Relaxed point defects in Ni31Si12 (P321)

Each is one defect in a periodic cell, named by the atoms that it adds and removes. Nearby atoms may have rearranged, and its site needn't be the most stable one. Unless it was free, the lattice is the bulk crystal's, which may come from another functional.

One interstitial O atom (Ni62OSi24), relaxed in PBEsol with the lattice free:
87
Lattice="6.5907 -0.0056 -0.0002 -9.8813 -5.7183 -0.0052 -19.7617 -11.4601 -24.4178" pbc="T T T"
Ni -23.064 -13.372 -23.635
Ni -21.688 -15.447 -23.304
Ni -18.942 -13.522 -23.289
Ni -15.382 -11.145 -23.311
Ni -24.037 -15.141 -22.095
Ni -21.057 -13.338 -22.103
Ni -17.504 -11.64 -22.075
Si -19.761 -11.471 -21.963
Si -19.769 -15.273 -21.768
Si -23.081 -13.383 -21.139
Ni -21.859 -15.481 -20.811
Ni -18.895 -13.372 -20.784
Ni -15.247 -11.276 -20.843
Ni -21.416 -13.399 -19.585
Ni -19.73 -11.47 -19.553
Ni -23.915 -14.847 -19.507
Ni -17.266 -11.924 -19.514
Ni -9.92 -9.522 -19.345
Si -15.243 -11.215 -18.584
Si -12.145 -9.698 -18.371
Si -18.685 -13.256 -18.348
Ni -23.127 -13.416 -17.376
O -14.874 -12.398 -17.357
Ni -17.279 -10.955 -17.176
Ni -10.627 -8.341 -17.232
Ni -13.138 -11.42 -17.086
Ni -14.841 -9.508 -17.139
Ni -18.563 -13.149 -15.854
Ni -12.326 -9.537 -15.835
Ni -15.277 -11.549 -15.708
Si -9.894 -9.544 -15.476
Si -6.607 -7.642 -14.845
Si -13.182 -11.437 -14.629
Ni -17.529 -11.273 -14.553
Ni -14.465 -9.538 -14.523
Ni -10.872 -7.779 -14.535
Ni -15.397 -11.785 -13.312
Ni -12.358 -9.398 -13.328
Ni -8.553 -7.456 -13.332
Ni -9.89 -9.549 -12.99
Si -14.347 -9.427 -12.176
Si -11.034 -7.743 -12.18
Si -7.598 -5.716 -12.175
Ni -3.32 -5.722 -12.054
Ni -6.594 -7.623 -11.371
Ni -11.756 -9.662 -10.986
Ni -9.068 -7.849 -10.983
Ni -5.568 -5.356 -10.981
Ni -14.13 -9.39 -9.807
Ni -11.186 -7.558 -9.807
Ni -7.663 -5.92 -9.801
Si -3.31 -5.719 -9.63
Si -9.892 -9.533 -9.438
Si -6.6 -7.625 -8.842
Ni -9.036 -7.635 -8.497
Ni -5.394 -5.509 -8.499
Ni -2.082 -4.012 -8.496
Ni -14.036 -9.095 -7.267
Ni -11.498 -7.623 -7.262
Ni -7.449 -6.158 -7.262
Ni -3.306 -5.721 -7.281
Ni -0.015 -3.818 -6.974
Si -8.848 -7.547 -6.106
Si -5.408 -5.721 -6.104
Si -2.259 -3.901 -6.1
Ni -6.601 -7.631 -5.229
Ni -3.308 -5.73 -4.927
Ni -7.452 -5.287 -4.939
Ni -4.908 -3.818 -4.938
Ni -0.861 -2.35 -4.935
Ni -8.67 -7.431 -3.71
Ni -5.395 -5.937 -3.709
Ni -2.45 -3.813 -3.708
Si -0.015 -3.823 -3.363
Si 3.282 -1.919 -2.768
Si -3.31 -5.73 -2.573
Ni -7.662 -5.524 -2.399
Ni -4.602 -3.887 -2.398
Ni -0.956 -2.051 -2.401
Ni -5.557 -6.088 -1.228
Ni -2.484 -3.595 -1.225
Ni 1.422 -1.789 -1.218
Ni -6.599 -3.821 -0.838
Ni -3.302 -5.728 -0.143
Si -4.451 -3.712 -0.027
Si -1.166 -2.012 -0.03
Si 2.3 -0.019 -0.021
